Relaxed surfaces of PbTb5Te4 (I4/m)

Miller indices refer to the conventional cell with roughly a = 9.8 Å, c = 6.2 Å. A slab's termination, or an adsorbate's site, needn't be the most stable one. Unless it was free, the lattice is the bulk crystal's, which may come from another functional.

A (001) slab (4 Pb, 20 Tb and 16 Te atoms), relaxed in r2SCAN+rVV10:
40
Lattice="9.7617 0 0 0 9.7617 0 0 0 24.6206" pbc="T T F"
Pb 4.881 4.881 7.374
Te 2.938 0.941 7.471
Te 8.821 2.938 7.471
Te 0.941 6.824 7.471
Te 6.824 8.821 7.471
Tb 5.847 2.044 7.939
Tb 2.044 3.914 7.939
Tb 7.717 5.847 7.939
Tb 3.914 7.717 7.939
Tb 0 0 7.969
Tb 2.888 0.991 10.635
Tb 8.771 2.888 10.635
Tb 4.881 4.881 10.6
Tb 0.991 6.873 10.635
Tb 6.873 8.771 10.635
Pb 0 0 10.93
Te 5.843 1.928 10.902
Te 1.928 3.919 10.902
Te 7.834 5.843 10.902
Te 3.919 7.834 10.902
Te 2.953 0.962 13.719
Te 8.8 2.953 13.719
Pb 4.881 4.881 13.691
Te 0.962 6.809 13.719
Te 6.809 8.8 13.719
Tb 0 0 14.021
Tb 5.872 1.992 13.986
Tb 1.992 3.89 13.986
Tb 7.769 5.872 13.986
Tb 3.89 7.769 13.986
Tb 2.837 0.967 16.682
Tb 8.795 2.837 16.682
Tb 4.881 4.881 16.652
Tb 0.967 6.925 16.682
Tb 6.925 8.795 16.682
Te 5.822 1.943 17.149
Te 1.943 3.94 17.149
Te 7.819 5.822 17.149
Te 3.94 7.819 17.149
Pb 0 0 17.247

A (130) slab (4 Pb, 20 Tb and 16 Te atoms), relaxed in r2SCAN+rVV10:
40
Lattice="6.1604 0 0 3.0802 15.4346 0 0 0 24.7505" pbc="T T F"
Pb 3.08 12.355 7.445
Te 3.08 0.026 7.523
Te 6.16 3.084 7.491
Te 3.08 6.196 7.462
Te 6.16 9.212 7.542
Tb 6.16 12.338 7.943
Tb 3.08 3.103 8.011
Tb 3.08 9.345 7.99
Tb 3.08 15.369 8.017
Tb 6.16 6.156 8.066
Tb 3.08 6.129 10.611
Tb 3.08 12.352 10.583
Tb 3.08 0.036 10.671
Tb 6.16 3.111 10.682
Tb 6.16 9.255 10.71
Te 0 0 11.026
Pb 3.08 3.08 10.958
Te 6.16 6.19 11.028
Te 3.08 9.251 10.967
Te 6.16 12.357 10.952
Te 3.08 6.157 13.723
Te 3.08 12.348 13.724
Te 6.16 3.097 13.783
Pb 6.16 9.268 13.793
Te 6.16 15.425 13.799
Tb 3.08 3.093 14.04
Tb 6.16 6.219 14.139
Tb 3.08 9.236 14.069
Tb 6.16 12.311 14.079
Tb 3.08 15.43 14.167
Tb 3.08 6.191 16.685
Tb 6.16 9.244 16.739
Tb 3.08 12.414 16.733
Tb 3.08 0.01 16.807
Tb 6.16 3.003 16.76
Te 3.08 3.136 17.208
Te 6.16 12.322 17.228
Te 6.16 6.152 17.289
Te 3.08 9.264 17.26
Pb 3.08 15.427 17.306
